Relaxed crystal structures

B4C (Cm), relaxed in PBE:
{"group": "Cm", "cell": {"a": 9.68, "b": 5.605, "c": 5.056, "beta": 127.41}, "sites": [["C", "2a", 0.0065, 0, 0.338], ["B", "2a", 0.9952, 0, 0.6529], ["B", "4b", 0.1665, 0.161, 0.3485], ["B", "4b", 0.8348, 0.1624, 0.6649], ["B", "2a", 0.1932, 0, 0.0747], ["B", "2a", 0.8101, 0, 0.9395], ["B", "4b", 0.0608, 0.2542, 0.9269], ["B", "4b", 0.9426, 0.2566, 0.0862], ["C", "2a", 0.3824, 0, 0.1609], ["C", "2a", 0.6279, 0, 0.8745], ["B", "2a", 0.5038, 0, 0.5187]]}

BC2N (R3m), relaxed in PBE:
{"group": "R3m", "cell": {"a": 2.541, "c": 12.619}, "sites": [["C", "3a", 0, 0, 0], ["B", "3a", 0, 0, 0.1294], ["N", "3a", 0, 0, 0.506], ["C", "3a", 0, 0, 0.627]]}

BN (F-43m), relaxed in PBE:
{"group": "F-43m", "cell": {"a": 3.625}, "sites": [["B", "4a", 0, 0, 0], ["N", "4c", 0.25, 0.25, 0.25]]}

BC5 (P3m1), relaxed in PBE:
{"group": "P3m1", "cell": {"a": 2.551, "c": 6.392}, "sites": [["B", "1a", 0, 0, 0], ["C", "1a", 0, 0, 0.2527], ["C", "1b", "1/3", "2/3", 0.3319], ["C", "1b", "1/3", "2/3", 0.5747], ["C", "1c", "2/3", "1/3", 0.6576], ["C", "1c", "2/3", "1/3", 0.8924]]}

BeCN2 (I-42d), relaxed in PBE:
{"group": "I-42d", "cell": {"a": 3.766, "c": 6.982}, "sites": [["Be", "4a", 0, 0, 0], ["C", "4b", 0, 0, 0.5], ["N", "8d", 0.2957, 0.25, 0.125]]}

C3N4 (I-42m), relaxed in PBE:
{"group": "I-42m", "cell": {"a": 3.48, "c": 6.927}, "sites": [["C", "2b", 0, 0, 0.5], ["C", "4d", 0, 0.5, 0.25], ["N", "8i", 0.2665, 0.2665, 0.1292]]}

BeBC (P-3m1), relaxed in PBE:
{"group": "P-3m1", "cell": {"a": 2.83, "c": 5.702}, "sites": [["C", "2d", "1/3", "2/3", 0.2337], ["Be", "2d", "1/3", "2/3", 0.8829], ["B", "2c", 0, 0, 0.3504]]}

BC8N (R3m), relaxed in PBE:
{"group": "R3m", "cell": {"a": 2.533, "c": 31.157}, "sites": [["C", "3a", 0, 0, 0], ["B", "3a", 0, 0, 0.0518], ["N", "3a", 0, 0, 0.4034], ["C", "3a", 0, 0, 0.4516], ["C", "3a", 0, 0, 0.8014], ["C", "3a", 0, 0, 0.8511], ["C", "3a", 0, 0, 0.2009], ["C", "3a", 0, 0, 0.2506], ["C", "3a", 0, 0, 0.6004], ["C", "3a", 0, 0, 0.6502]]}

BeB2C2 (I-42d), relaxed in PBE:
{"group": "I-42d", "cell": {"a": 3.99, "c": 7.91}, "sites": [["Be", "4a", 0, 0, 0], ["B", "8c", 0, 0, 0.2594], ["C", "8d", 0.2533, 0.25, 0.125]]}

B3C2N3 (R3m), relaxed in PBE:
{"group": "R3m", "cell": {"a": 2.553, "c": 25.178}, "sites": [["C", "3a", 0, 0, 0], ["B", "3a", 0, 0, 0.0653], ["N", "3a", 0, 0, 0.7534], ["B", "3a", 0, 0, 0.8149], ["N", "3a", 0, 0, 0.5031], ["B", "3a", 0, 0, 0.5646], ["N", "3a", 0, 0, 0.2524], ["C", "3a", 0, 0, 0.3138]]}
